Relaxed structures from a DFT study of the reaction N-AlMe2* + NH3 + NH3 → N-AlMe(NH2)* + CH4 + NH3 (co-reactant's ligand exchange; following N-H* + AlMe3 → N-AlMe2* + CH4; the grafted Al is bonded to one N and two NH2 of the surface) on β-Si3N4(0001) with 6.0 NH2 and 6.0 NH per nm²

They can include metastable forms and reference structures, such as a clean host or a free molecule. Learned potentials proposed many of the starting structures, and made any amorphous part.

A slab (AlC2H50N69Si45), relaxed in r2SCAN+rVV10 with the first 60 atoms held:
167
Lattice="13.1581 0 0 -6.5791 11.3953 0 0 0 27.5" pbc="T T F"
H 10.907 0.976 6
H 6.859 1.361 6
H 1.971 1.461 6
H 4.328 4.775 6
H 0.28 5.159 6
H 8.55 5.26 6
H -2.251 8.573 6
H 6.859 8.958 6
H 1.971 9.058 6
H 4.546 1.866 6.36
H -0.657 2.727 6.36
H 9.268 3.005 6.359
H -2.033 5.664 6.36
H 5.922 6.525 6.36
H 2.69 6.803 6.359
H 4.546 9.463 6.36
H -0.657 10.323 6.36
H -3.89 10.602 6.359
N 8.772 0 7.197
Si 10.487 0.212 7.197
Si 7.731 1.378 7.197
Si 1.52 2.207 7.197
N -0.203 2.392 7.197
N 4.609 2.426 7.197
N 8.752 2.779 7.197
N 2.193 3.798 7.197
Si 3.908 4.011 7.197
Si 1.152 5.177 7.197
Si 8.099 6.006 7.197
N -1.97 6.225 7.197
N 6.376 6.19 7.197
N 2.173 6.577 7.197
N -4.386 7.597 7.197
Si -2.672 7.809 7.197
Si 7.731 8.975 7.197
Si 1.52 9.804 7.197
N -0.203 9.989 7.197
N 4.609 10.023 7.197
N -4.406 10.375 7.197
N 4.386 0 8.649
N 10.985 1.02 8.649
N 1.97 1.372 8.649
N 6.782 1.406 8.649
Si 5.059 1.591 8.649
Si -1.152 2.42 8.649
Si 9.251 3.586 8.649
N -2.193 3.798 8.649
N 4.406 4.818 8.649
N 0.203 5.205 8.649
N 8.549 5.171 8.649
Si -1.52 5.39 8.649
Si 5.427 6.218 8.649
Si 2.672 7.384 8.649
N 4.386 7.597 8.649
N -2.173 8.617 8.649
N 1.97 8.969 8.649
N 6.782 9.003 8.649
Si 5.059 9.188 8.649
Si -1.152 10.017 8.649
Si -3.908 11.183 8.649
Si 10.492 0.201 10.103
Si 7.738 1.39 10.103
Si 1.505 2.208 10.102
N -0.22 2.392 10.095
N 4.617 2.413 10.094
N 8.761 2.791 10.095
N 2.193 3.799 10.132
Si 3.914 3.998 10.102
Si 1.159 5.189 10.102
Si 8.086 6.006 10.102
N -1.962 6.211 10.095
N 6.361 6.19 10.094
N 2.181 6.591 10.094
N -4.386 7.597 10.133
Si -2.665 7.798 10.102
Si 7.738 8.987 10.102
Si 1.505 9.802 10.107
N -0.219 9.989 10.094
N 4.617 10.01 10.094
N -4.4 10.389 10.094
N 2.193 11.394 10.134
N 4.383 0.002 11.643
N 10.992 0.999 11.559
N 1.949 1.375 11.557
N 6.796 1.423 11.557
Si 5.076 1.586 11.555
Si -1.164 2.408 11.557
Si 9.245 3.601 11.557
N -2.193 3.798 11.649
N 4.414 4.799 11.556
N 0.216 5.222 11.558
N 8.53 5.174 11.557
Si -1.505 5.385 11.557
Si 5.417 6.205 11.555
Si 2.668 7.402 11.553
N 4.387 7.596 11.647
N -2.168 8.6 11.557
N 1.944 8.971 11.567
N 6.795 9.017 11.557
Si 5.076 9.182 11.553
Si -1.165 10.009 11.553
Si -3.913 11.199 11.555
N -0.156 2.427 12.936
N 4.561 2.449 12.937
N 8.754 2.724 12.939
N -2.02 6.25 12.937
N 6.423 6.221 12.937
N 2.2 6.502 12.933
N -0.164 10.037 12.932
N 4.554 10.045 12.933
N -4.403 10.321 12.938
Si 10.473 0.227 13.023
Si 7.721 1.363 13.024
Si 1.537 2.207 13.02
Si 3.899 4.02 13.017
Si 1.146 5.154 13.018
Si 8.117 6.006 13.021
Si -2.681 7.824 13.02
Si 7.725 8.959 13.019
Si 1.527 9.81 13.04
N 8.771 0.002 13.191
N 2.195 3.795 13.185
N -4.386 7.597 13.187
H 4.147 1.815 13.62
H 9.507 2.685 13.625
H -0.495 3.104 13.619
H -2.432 5.617 13.622
H 2.985 6.402 13.58
H 6.081 6.895 13.622
H 4.166 9.404 13.62
H -3.646 10.277 13.62
H -0.511 10.71 13.614
H 1.843 7.925 14.227
N 10.942 1.119 14.424
N 6.712 1.299 14.424
N 2.095 1.374 14.428
N 4.337 4.929 14.423
N 0.149 5.102 14.428
N 8.675 5.174 14.429
N -2.228 8.725 14.425
N 1.963 8.919 14.443
N 6.721 8.902 14.43
H 11.922 1.344 14.522
H -1.245 8.932 14.532
H 1.786 0.423 14.562
H 6.047 2.046 14.558
H 8.363 4.224 14.566
H 5.318 5.133 14.557
H -0.513 5.855 14.554
H 6.085 9.676 14.56
H 10.541 0.804 15.295
H 7.179 1.054 15.284
H 2.031 1.909 15.283
H 3.906 4.61 15.279
H 0.651 4.909 15.284
H 8.619 5.71 15.284
H -2.629 8.384 15.288
H 7.232 8.705 15.28
Al 2.198 9.182 16.183
H 8.845 0.384 16.299
H 2.399 6.673 16.64
C 2.235 10.953 17.012
C 2.368 7.567 17.269
H 1.335 11.092 17.622
H 3.08 11.072 17.697
H 3.275 7.568 17.881
H 1.53 7.451 17.965

A slab (AlCH49N70Si45), relaxed in r2SCAN+rVV10 with the first 60 atoms held:
166
Lattice="13.1581 0 0 -6.5791 11.3953 0 0 0 27.5" pbc="T T F"
H 10.907 0.976 6
H 6.859 1.361 6
H 1.971 1.461 6
H 4.328 4.775 6
H 0.28 5.159 6
H 8.55 5.26 6
H -2.251 8.573 6
H 6.859 8.958 6
H 1.971 9.058 6
H 4.546 1.866 6.36
H -0.657 2.727 6.36
H 9.268 3.005 6.359
H -2.033 5.664 6.36
H 5.922 6.525 6.36
H 2.69 6.803 6.359
H 4.546 9.463 6.36
H -0.657 10.323 6.36
H -3.89 10.602 6.359
N 8.772 0 7.197
Si 10.487 0.212 7.197
Si 7.731 1.378 7.197
Si 1.52 2.207 7.197
N -0.203 2.392 7.197
N 4.609 2.426 7.197
N 8.752 2.779 7.197
N 2.193 3.798 7.197
Si 3.908 4.011 7.197
Si 1.152 5.177 7.197
Si 8.099 6.006 7.197
N -1.97 6.225 7.197
N 6.376 6.19 7.197
N 2.173 6.577 7.197
N -4.386 7.597 7.197
Si -2.672 7.809 7.197
Si 7.731 8.975 7.197
Si 1.52 9.804 7.197
N -0.203 9.989 7.197
N 4.609 10.023 7.197
N -4.406 10.375 7.197
N 4.386 0 8.649
N 10.985 1.02 8.649
N 1.97 1.372 8.649
N 6.782 1.406 8.649
Si 5.059 1.591 8.649
Si -1.152 2.42 8.649
Si 9.251 3.586 8.649
N -2.193 3.798 8.649
N 4.406 4.818 8.649
N 0.203 5.205 8.649
N 8.549 5.171 8.649
Si -1.52 5.39 8.649
Si 5.427 6.218 8.649
Si 2.672 7.384 8.649
N 4.386 7.597 8.649
N -2.173 8.617 8.649
N 1.97 8.969 8.649
N 6.782 9.003 8.649
Si 5.059 9.188 8.649
Si -1.152 10.017 8.649
Si -3.908 11.183 8.649
N 8.773 0.003 10.121
Si 10.496 0.202 10.096
Si 7.742 1.394 10.098
Si 1.508 2.208 10.101
N -0.214 2.401 10.089
N 4.612 2.405 10.091
N 8.756 2.801 10.098
N 2.192 3.798 10.126
Si 3.913 3.997 10.107
Si 1.158 5.187 10.103
Si 8.086 6.01 10.103
N -1.96 6.214 10.097
N 6.361 6.192 10.096
N 2.181 6.588 10.094
N -4.388 7.602 10.138
Si -2.666 7.798 10.105
Si 7.729 8.989 10.103
Si 1.511 9.809 10.092
N -0.216 9.977 10.099
N 4.612 10.009 10.101
N -4.401 10.387 10.097
N 10.99 1.02 11.532
N 6.795 1.408 11.546
Si 5.075 1.558 11.538
Si -1.159 2.418 11.548
Si 2.679 7.398 11.545
N 1.975 8.978 11.541
N 1.96 1.373 11.552
Si 9.247 3.615 11.559
N 4.411 4.79 11.565
N 0.224 5.242 11.565
N 8.535 5.193 11.563
Si -1.499 5.395 11.564
Si 5.409 6.202 11.552
N 4.388 7.599 11.64
N -2.169 8.59 11.57
N 6.778 9.018 11.556
Si 5.048 9.211 11.595
Si -1.147 9.984 11.57
Si -3.913 11.193 11.56
N -2.19 3.809 11.65
N -2.187 11.365 11.652
N -0.136 2.437 12.919
N 4.565 2.397 12.915
N 8.737 2.756 12.943
N 6.416 6.229 12.929
Si 10.507 0.232 12.999
Si 7.722 1.385 13.009
Si 1.557 2.223 13.012
Si 3.933 3.969 13.038
Si 1.17 5.167 13.021
Si 8.099 6.007 13.032
N -2.028 6.253 12.951
N 2.197 6.541 12.952
Si -2.695 7.822 13.032
Si 7.707 8.959 12.997
Si 1.59 9.848 12.975
N -0.119 9.99 12.956
N 4.551 10.042 12.994
N -4.428 10.326 12.951
N 2.215 3.811 13.15
N 8.789 0.036 13.152
N 8.749 7.603 13.21
H 4.155 1.772 13.606
H 9.521 2.651 13.593
H -0.473 3.116 13.601
H -2.436 5.611 13.629
H 2.957 6.561 13.633
H -3.662 10.262 13.623
H -0.444 10.7 13.616
H 5.901 6.549 13.743
N 10.898 1.249 14.343
N 6.731 1.27 14.423
N 2.128 1.42 14.424
N 0.175 5.094 14.43
N 8.646 5.185 14.444
N -2.259 8.743 14.429
N 2.222 9.028 14.424
H 11.877 1.465 14.467
N 4.524 4.526 14.544
H 1.894 8.064 14.455
H -1.282 8.965 14.548
N 6.671 9.082 14.465
H 1.858 0.474 14.631
H 6.022 1.974 14.57
H 8.401 4.214 14.571
H 5.534 4.436 14.587
H -0.5 5.829 14.58
Al 4.434 9.157 14.647
H 4.316 5.488 14.815
H 6.719 10.056 14.761
H 10.504 0.926 15.214
H 2.247 1.99 15.248
N 4.394 7.37 15.191
H 7.106 8.55 15.215
H 1.87 9.51 15.248
H 7.25 1.094 15.273
H 0.657 4.84 15.281
H 8.645 5.705 15.307
H -2.678 8.429 15.293
H 5.204 7.126 15.755
H 3.609 7.215 15.82
C 4.46 10.258 16.321
H 5.263 10.999 16.4
H 3.53 10.801 16.539
H 4.595 9.571 17.166

A slab (AlCH49N70Si45), relaxed in r2SCAN+rVV10 with the first 60 atoms held:
166
Lattice="13.1581 0 0 -6.5791 11.3953 0 0 0 27.5" pbc="T T F"
H 10.907 0.976 6
H 6.859 1.361 6
H 1.971 1.461 6
H 4.328 4.775 6
H 0.28 5.159 6
H 8.55 5.26 6
H -2.251 8.573 6
H 6.859 8.958 6
H 1.971 9.058 6
H 4.546 1.866 6.36
H -0.657 2.727 6.36
H 9.268 3.005 6.359
H -2.033 5.664 6.36
H 5.922 6.525 6.36
H 2.69 6.803 6.359
H 4.546 9.463 6.36
H -0.657 10.323 6.36
H -3.89 10.602 6.359
N 8.772 0 7.197
Si 10.487 0.212 7.197
Si 7.731 1.378 7.197
Si 1.52 2.207 7.197
N -0.203 2.392 7.197
N 4.609 2.426 7.197
N 8.752 2.779 7.197
N 2.193 3.798 7.197
Si 3.908 4.011 7.197
Si 1.152 5.177 7.197
Si 8.099 6.006 7.197
N -1.97 6.225 7.197
N 6.376 6.19 7.197
N 2.173 6.577 7.197
N -4.386 7.597 7.197
Si -2.672 7.809 7.197
Si 7.731 8.975 7.197
Si 1.52 9.804 7.197
N -0.203 9.989 7.197
N 4.609 10.023 7.197
N -4.406 10.375 7.197
N 4.386 0 8.649
N 10.985 1.02 8.649
N 1.97 1.372 8.649
N 6.782 1.406 8.649
Si 5.059 1.591 8.649
Si -1.152 2.42 8.649
Si 9.251 3.586 8.649
N -2.193 3.798 8.649
N 4.406 4.818 8.649
N 0.203 5.205 8.649
N 8.549 5.171 8.649
Si -1.52 5.39 8.649
Si 5.427 6.218 8.649
Si 2.672 7.384 8.649
N 4.386 7.597 8.649
N -2.173 8.617 8.649
N 1.97 8.969 8.649
N 6.782 9.003 8.649
Si 5.059 9.188 8.649
Si -1.152 10.017 8.649
Si -3.908 11.183 8.649
N 8.772 0 10.122
Si 10.495 0.2 10.095
Si 7.744 1.393 10.098
Si 1.506 2.207 10.1
N -0.216 2.401 10.09
N 4.615 2.408 10.092
N 8.753 2.803 10.097
N 2.192 3.798 10.132
Si 3.914 3.998 10.104
Si 1.155 5.188 10.102
Si 8.083 6.008 10.106
N -1.965 6.215 10.094
N 6.358 6.191 10.101
N 2.182 6.586 10.092
N -4.39 7.601 10.14
Si -2.668 7.8 10.105
Si 7.729 8.987 10.107
Si 1.512 9.805 10.095
N -0.214 9.971 10.099
N 4.614 10.009 10.101
N -4.397 10.384 10.092
N 10.979 1.023 11.529
N 1.96 1.364 11.547
N 6.8 1.411 11.548
Si 5.084 1.56 11.536
Si -1.171 2.418 11.543
Si 2.682 7.393 11.544
N 1.976 8.97 11.544
Si -3.891 11.192 11.543
Si 9.237 3.616 11.562
N -2.199 3.809 11.646
N 4.409 4.794 11.567
N 0.21 5.235 11.558
N 8.523 5.192 11.57
Si -1.513 5.394 11.56
Si 5.416 6.208 11.568
N 4.389 7.6 11.644
N -2.169 8.588 11.571
N 6.784 9.028 11.568
Si 5.052 9.215 11.598
Si -1.137 9.976 11.574
N -2.17 11.366 11.643
N -0.152 2.429 12.915
N 4.551 2.401 12.908
N 8.738 2.75 12.945
N -2.046 6.248 12.946
N 2.194 6.515 12.938
N -4.375 10.327 12.934
Si 10.507 0.233 12.999
Si 7.727 1.377 13.01
Si 1.536 2.201 13.003
Si 3.898 3.968 13.004
Si 1.148 5.154 13.013
Si 8.075 6.012 13.04
N 6.391 6.216 12.962
Si -2.709 7.82 13.031
Si 7.722 8.993 13.01
Si 1.605 9.83 12.991
N -0.109 9.978 12.963
N 4.563 10.055 12.987
N 8.789 0.027 13.161
N 2.189 3.788 13.158
N 8.732 7.611 13.216
H 4.15 1.774 13.603
H 9.522 2.652 13.596
H -0.484 3.112 13.596
H -2.471 5.608 13.617
H 2.983 6.408 13.57
H -3.599 10.238 13.591
H -0.437 10.686 13.623
H 5.911 6.688 13.76
N 10.897 1.248 14.346
N 6.722 1.275 14.417
N 2.101 1.386 14.42
N 0.146 5.09 14.417
N 8.657 5.189 14.443
H 1.989 8.016 14.433
N -2.261 8.737 14.427
N 2.274 8.994 14.411
H 1.901 0.403 14.52
H 11.876 1.459 14.474
H 6.046 2.014 14.55
N 4.337 4.705 14.494
H -0.539 5.823 14.534
H -1.28 8.944 14.544
N 6.742 9.257 14.486
H 8.393 4.221 14.56
H 5.312 4.913 14.659
Al 4.517 9.189 14.654
H 6.86 10.237 14.736
H 4.127 6.677 15.109
N 4.793 7.434 15.115
H 10.501 0.916 15.214
H 7.237 1.098 15.27
H 1.976 1.888 15.287
H 3.923 4.244 15.292
H 0.637 4.901 15.28
H 8.586 5.707 15.307
H -2.681 8.423 15.291
H 7.123 8.711 15.253
H 1.943 9.438 15.264
H 5.294 7.35 15.993
C 4.43 10.269 16.339
H 3.488 10.808 16.507
H 5.228 11.007 16.478
H 4.511 9.568 17.18

A slab (AlCH49N70Si45), relaxed in r2SCAN+rVV10 with the first 60 atoms held:
166
Lattice="13.1581 0 0 -6.5791 11.3953 0 0 0 27.5" pbc="T T F"
H 10.907 0.976 6
H 6.859 1.361 6
H 1.971 1.461 6
H 4.328 4.775 6
H 0.28 5.159 6
H 8.55 5.26 6
H -2.251 8.573 6
H 6.859 8.958 6
H 1.971 9.058 6
H 4.546 1.866 6.36
H -0.657 2.727 6.36
H 9.268 3.005 6.359
H -2.033 5.664 6.36
H 5.922 6.525 6.36
H 2.69 6.803 6.359
H 4.546 9.463 6.36
H -0.657 10.323 6.36
H -3.89 10.602 6.359
N 8.772 0 7.197
Si 10.487 0.212 7.197
Si 7.731 1.378 7.197
Si 1.52 2.207 7.197
N -0.203 2.392 7.197
N 4.609 2.426 7.197
N 8.752 2.779 7.197
N 2.193 3.798 7.197
Si 3.908 4.011 7.197
Si 1.152 5.177 7.197
Si 8.099 6.006 7.197
N -1.97 6.225 7.197
N 6.376 6.19 7.197
N 2.173 6.577 7.197
N -4.386 7.597 7.197
Si -2.672 7.809 7.197
Si 7.731 8.975 7.197
Si 1.52 9.804 7.197
N -0.203 9.989 7.197
N 4.609 10.023 7.197
N -4.406 10.375 7.197
N 4.386 0 8.649
N 10.985 1.02 8.649
N 1.97 1.372 8.649
N 6.782 1.406 8.649
Si 5.059 1.591 8.649
Si -1.152 2.42 8.649
Si 9.251 3.586 8.649
N -2.193 3.798 8.649
N 4.406 4.818 8.649
N 0.203 5.205 8.649
N 8.549 5.171 8.649
Si -1.52 5.39 8.649
Si 5.427 6.218 8.649
Si 2.672 7.384 8.649
N 4.386 7.597 8.649
N -2.173 8.617 8.649
N 1.97 8.969 8.649
N 6.782 9.003 8.649
Si 5.059 9.188 8.649
Si -1.152 10.017 8.649
Si -3.908 11.183 8.649
N 8.771 0.003 10.122
Si 10.493 0.202 10.095
Si 7.739 1.395 10.1
Si 1.509 2.206 10.101
N -0.214 2.401 10.088
N 4.612 2.406 10.095
N 8.755 2.8 10.095
N 2.195 3.797 10.13
Si 3.916 3.998 10.112
Si 1.158 5.185 10.103
Si 8.088 6.01 10.101
N -1.959 6.214 10.097
N 6.363 6.194 10.096
N 2.182 6.587 10.094
N -4.386 7.603 10.136
Si -2.664 7.798 10.105
Si 7.73 8.987 10.101
Si 1.51 9.809 10.092
N -0.216 9.977 10.099
N 4.61 10.01 10.1
N -4.4 10.383 10.094
N 10.987 1.02 11.53
N 1.953 1.361 11.55
N 6.791 1.411 11.548
Si 5.071 1.557 11.544
Si -1.163 2.417 11.545
Si 2.677 7.397 11.546
N 1.971 8.976 11.543
Si 9.247 3.615 11.555
N -2.19 3.808 11.644
N 4.419 4.795 11.576
N 0.224 5.237 11.564
N 8.544 5.195 11.556
Si -1.499 5.393 11.563
Si 5.415 6.214 11.554
N 4.384 7.602 11.639
N -2.164 8.586 11.57
N 6.778 9.017 11.553
Si 5.048 9.213 11.593
Si -1.145 9.983 11.57
Si -3.913 11.185 11.557
N -2.189 11.361 11.651
N -0.145 2.434 12.917
N 4.53 2.383 12.918
N 8.738 2.757 12.935
N 6.426 6.248 12.92
N 2.196 6.532 12.949
N -4.424 10.315 12.95
Si 10.505 0.235 12.998
Si 7.723 1.39 13.008
Si 1.546 2.214 13.003
Si 3.937 3.973 13.034
Si 1.169 5.156 13.019
Si 8.103 6 13.028
N -2.024 6.247 12.953
Si -2.69 7.817 13.031
Si 7.708 8.946 12.993
Si 1.59 9.848 12.978
N -0.119 9.994 12.959
N 4.555 10.048 12.991
N 2.21 3.795 13.146
N 8.787 0.036 13.153
N 8.757 7.597 13.203
H 4.121 1.75 13.602
H 9.51 2.677 13.602
H -0.481 3.115 13.597
H -2.441 5.605 13.627
H 2.953 6.537 13.632
H -3.65 10.236 13.612
H -0.446 10.704 13.617
H 5.917 6.444 13.773
N 10.895 1.249 14.345
N 6.729 1.299 14.422
N 2.1 1.393 14.424
N 0.173 5.088 14.429
N 8.648 5.179 14.443
N -2.256 8.739 14.428
N 2.228 9.024 14.421
H 11.874 1.456 14.479
N 4.567 4.594 14.506
H 1.901 8.06 14.451
H -1.28 8.965 14.548
N 6.676 9.077 14.465
H 1.832 0.43 14.551
H 6.081 2.065 14.553
H 8.301 4.24 14.584
H -0.506 5.822 14.567
Al 4.463 9.161 14.642
H 4.462 5.589 14.727
H 6.762 10.041 14.784
H 10.488 0.931 15.212
N 4.424 7.375 15.196
H 7.095 8.511 15.199
H 1.883 9.503 15.249
H 7.261 1.135 15.267
H 2.009 1.923 15.279
H 4.199 4.06 15.287
H 0.659 4.857 15.284
H 8.591 5.722 15.293
H -2.673 8.421 15.291
H 3.622 7.213 15.8
H 5.222 7.151 15.785
C 4.473 10.258 16.319
H 5.268 11.008 16.398
H 3.538 10.791 16.538
H 4.616 9.572 17.164

A slab (AlCH49N70Si45), relaxed in r2SCAN+rVV10 with the first 60 atoms held:
166
Lattice="13.1581 0 0 -6.5791 11.3953 0 0 0 27.5" pbc="T T F"
H 10.907 0.976 6
H 6.859 1.361 6
H 1.971 1.461 6
H 4.328 4.775 6
H 0.28 5.159 6
H 8.55 5.26 6
H -2.251 8.573 6
H 6.859 8.958 6
H 1.971 9.058 6
H 4.546 1.866 6.36
H -0.657 2.727 6.36
H 9.268 3.005 6.359
H -2.033 5.664 6.36
H 5.922 6.525 6.36
H 2.69 6.803 6.359
H 4.546 9.463 6.36
H -0.657 10.323 6.36
H -3.89 10.602 6.359
N 8.772 0 7.197
Si 10.487 0.212 7.197
Si 7.731 1.378 7.197
Si 1.52 2.207 7.197
N -0.203 2.392 7.197
N 4.609 2.426 7.197
N 8.752 2.779 7.197
N 2.193 3.798 7.197
Si 3.908 4.011 7.197
Si 1.152 5.177 7.197
Si 8.099 6.006 7.197
N -1.97 6.225 7.197
N 6.376 6.19 7.197
N 2.173 6.577 7.197
N -4.386 7.597 7.197
Si -2.672 7.809 7.197
Si 7.731 8.975 7.197
Si 1.52 9.804 7.197
N -0.203 9.989 7.197
N 4.609 10.023 7.197
N -4.406 10.375 7.197
N 4.386 0 8.649
N 10.985 1.02 8.649
N 1.97 1.372 8.649
N 6.782 1.406 8.649
Si 5.059 1.591 8.649
Si -1.152 2.42 8.649
Si 9.251 3.586 8.649
N -2.193 3.798 8.649
N 4.406 4.818 8.649
N 0.203 5.205 8.649
N 8.549 5.171 8.649
Si -1.52 5.39 8.649
Si 5.427 6.218 8.649
Si 2.672 7.384 8.649
N 4.386 7.597 8.649
N -2.173 8.617 8.649
N 1.97 8.969 8.649
N 6.782 9.003 8.649
Si 5.059 9.188 8.649
Si -1.152 10.017 8.649
Si -3.908 11.183 8.649
N 8.773 0.003 10.121
Si 10.496 0.202 10.096
Si 7.742 1.394 10.098
Si 1.508 2.208 10.101
N -0.214 2.401 10.089
N 4.612 2.405 10.091
N 8.756 2.802 10.098
N 2.192 3.798 10.126
Si 3.913 3.997 10.107
Si 1.158 5.187 10.103
Si 8.086 6.01 10.103
N -1.96 6.214 10.097
N 6.362 6.192 10.096
N 2.181 6.588 10.094
N -4.388 7.602 10.137
Si -2.665 7.798 10.105
Si 7.73 8.988 10.103
Si 1.511 9.809 10.092
N -0.216 9.977 10.099
N 4.612 10.009 10.101
N -4.401 10.387 10.097
N 10.989 1.02 11.532
N 6.794 1.408 11.546
Si 5.075 1.558 11.538
Si -1.159 2.418 11.548
Si 2.679 7.398 11.545
N 1.975 8.978 11.542
N 1.96 1.373 11.552
Si 9.246 3.615 11.559
N 4.411 4.79 11.565
N 0.224 5.241 11.566
N 8.536 5.193 11.563
Si -1.499 5.395 11.564
Si 5.409 6.202 11.552
N 4.388 7.599 11.64
N -2.169 8.59 11.57
N 6.778 9.017 11.556
Si 5.048 9.211 11.595
Si -1.147 9.984 11.57
Si -3.913 11.193 11.56
N -2.19 3.809 11.651
N -2.188 11.364 11.653
N -0.136 2.436 12.919
N 4.565 2.397 12.915
N 8.736 2.756 12.943
N 6.416 6.228 12.929
Si 10.507 0.232 12.998
Si 7.722 1.385 13.009
Si 1.556 2.223 13.012
Si 3.933 3.969 13.038
Si 1.17 5.167 13.022
Si 8.099 6.006 13.032
N -2.027 6.253 12.951
N 2.197 6.541 12.952
Si -2.695 7.822 13.031
Si 7.707 8.958 12.997
Si 1.59 9.848 12.975
N -0.119 9.99 12.956
N 4.553 10.043 12.994
N -4.428 10.326 12.952
N 2.215 3.811 13.15
N 8.789 0.036 13.151
N 8.75 7.603 13.209
H 4.155 1.772 13.606
H 9.521 2.651 13.593
H -0.474 3.115 13.601
H -2.434 5.611 13.629
H 2.956 6.563 13.634
H -3.662 10.261 13.622
H -0.444 10.699 13.616
H 5.901 6.546 13.744
N 10.897 1.249 14.343
N 6.731 1.27 14.423
N 2.127 1.42 14.425
N 0.175 5.094 14.43
N 8.645 5.185 14.445
N -2.26 8.743 14.429
N 2.223 9.03 14.425
H 11.876 1.463 14.471
N 4.523 4.526 14.544
H 1.894 8.067 14.46
H -1.283 8.966 14.549
N 6.672 9.08 14.466
H 1.859 0.473 14.631
H 6.022 1.974 14.57
H 8.402 4.215 14.572
H 5.534 4.439 14.587
H -0.499 5.829 14.581
Al 4.443 9.158 14.648
H 4.312 5.487 14.817
H 6.729 10.051 14.769
H 10.499 0.926 15.213
H 2.247 1.99 15.248
N 4.395 7.371 15.192
H 7.103 8.538 15.211
H 1.873 9.514 15.248
H 7.25 1.093 15.273
H 0.658 4.841 15.281
H 8.643 5.706 15.309
H -2.679 8.43 15.293
H 5.203 7.123 15.757
H 3.609 7.22 15.819
C 4.471 10.259 16.321
H 5.265 11.01 16.393
H 3.537 10.789 16.55
H 4.625 9.573 17.165

A slab (AlCH49N70Si45), relaxed in r2SCAN+rVV10 with the first 60 atoms held:
166
Lattice="13.1581 0 0 -6.5791 11.3953 0 0 0 27.5" pbc="T T F"
H 10.907 0.976 6
H 6.859 1.361 6
H 1.971 1.461 6
H 4.328 4.775 6
H 0.28 5.159 6
H 8.55 5.26 6
H -2.251 8.573 6
H 6.859 8.958 6
H 1.971 9.058 6
H 4.546 1.866 6.36
H -0.657 2.727 6.36
H 9.268 3.005 6.359
H -2.033 5.664 6.36
H 5.922 6.525 6.36
H 2.69 6.803 6.359
H 4.546 9.463 6.36
H -0.657 10.323 6.36
H -3.89 10.602 6.359
N 8.772 0 7.197
Si 10.487 0.212 7.197
Si 7.731 1.378 7.197
Si 1.52 2.207 7.197
N -0.203 2.392 7.197
N 4.609 2.426 7.197
N 8.752 2.779 7.197
N 2.193 3.798 7.197
Si 3.908 4.011 7.197
Si 1.152 5.177 7.197
Si 8.099 6.006 7.197
N -1.97 6.225 7.197
N 6.376 6.19 7.197
N 2.173 6.577 7.197
N -4.386 7.597 7.197
Si -2.672 7.809 7.197
Si 7.731 8.975 7.197
Si 1.52 9.804 7.197
N -0.203 9.989 7.197
N 4.609 10.023 7.197
N -4.406 10.375 7.197
N 4.386 0 8.649
N 10.985 1.02 8.649
N 1.97 1.372 8.649
N 6.782 1.406 8.649
Si 5.059 1.591 8.649
Si -1.152 2.42 8.649
Si 9.251 3.586 8.649
N -2.193 3.798 8.649
N 4.406 4.818 8.649
N 0.203 5.205 8.649
N 8.549 5.171 8.649
Si -1.52 5.39 8.649
Si 5.427 6.218 8.649
Si 2.672 7.384 8.649
N 4.386 7.597 8.649
N -2.173 8.617 8.649
N 1.97 8.969 8.649
N 6.782 9.003 8.649
Si 5.059 9.188 8.649
Si -1.152 10.017 8.649
Si -3.908 11.183 8.649
N 8.771 -0.001 10.131
Si 10.491 0.199 10.101
Si 7.738 1.39 10.103
Si 1.507 2.209 10.102
N -0.219 2.392 10.095
N 4.617 2.413 10.094
N 8.761 2.792 10.095
N 2.192 3.799 10.132
Si 3.914 3.999 10.103
Si 1.158 5.19 10.105
Si 8.085 6.006 10.102
N -1.96 6.21 10.098
N 6.36 6.189 10.095
N 2.18 6.591 10.092
N -4.385 7.597 10.131
Si -2.663 7.797 10.103
Si 7.738 8.987 10.102
Si 1.505 9.803 10.105
N -0.22 9.99 10.093
N 4.618 10.01 10.095
N -4.4 10.389 10.095
Si 2.669 7.404 11.548
N 4.383 0.004 11.645
N 10.988 1 11.556
N 1.949 1.376 11.556
N 6.796 1.423 11.557
Si 5.076 1.589 11.556
Si -1.166 2.405 11.551
Si 9.246 3.601 11.557
N 4.412 4.797 11.558
N 0.219 5.22 11.565
N 8.533 5.175 11.557
Si -1.5 5.385 11.561
Si 5.416 6.203 11.557
N 4.388 7.596 11.646
N -2.166 8.6 11.557
N 1.948 8.975 11.561
N 6.796 9.018 11.557
Si 5.076 9.182 11.554
Si -1.164 10.01 11.553
Si -3.913 11.199 11.556
N -2.192 3.797 11.654
N -0.154 2.41 12.931
N 4.568 2.454 12.94
N 8.753 2.724 12.939
N -2.021 6.247 12.944
N 6.423 6.217 12.938
N 2.196 6.504 12.92
N -0.16 10.038 12.927
N 4.556 10.045 12.937
N -4.405 10.323 12.939
Si 10.473 0.226 13.021
Si 7.721 1.362 13.023
Si 1.542 2.204 13.022
Si 3.899 4.024 13.024
Si 1.153 5.157 13.034
Si 8.117 6.009 13.018
Si -2.678 7.827 13.021
Si 7.725 8.96 13.02
Si 1.531 9.809 13.037
N 8.773 0.002 13.192
N 2.194 3.79 13.188
N -4.384 7.598 13.185
H 4.168 1.818 13.628
H 9.506 2.686 13.624
H -0.553 3.012 13.642
H -2.479 5.618 13.605
H 2.962 6.438 13.591
H 6.078 6.887 13.624
H 4.151 9.407 13.618
H -3.648 10.281 13.621
H -0.513 10.695 13.621
H 1.769 7.92 14.19
N 10.935 1.117 14.431
N 6.725 1.299 14.434
N 2.088 1.377 14.433
N 4.325 4.934 14.425
N 8.684 5.175 14.425
N -2.23 8.727 14.427
N 1.967 8.901 14.419
N 6.721 8.896 14.429
N 0.264 5.225 14.502
H 1.79 0.427 14.593
H 11.926 1.247 14.581
H 6.071 2.053 14.585
H 8.362 4.227 14.559
H 5.296 5.14 14.604
H -0.581 5.773 14.556
H -1.244 8.906 14.555
H 6.068 9.656 14.558
H 0.281 4.458 15.153
H 10.48 0.802 15.276
H 7.215 1.056 15.283
H 2.116 1.92 15.283
H 3.813 4.725 15.269
H 8.617 5.711 15.279
H -2.648 8.385 15.282
H 7.221 8.692 15.283
Al 2.106 9.055 16.182
H 1.407 6.73 16.567
H 8.866 0.182 16.663
N 1.744 7.553 17.05
C 2.653 10.664 17.139
H 3.744 10.748 17.19
H 1.783 7.386 18.041
H 2.29 10.67 18.17
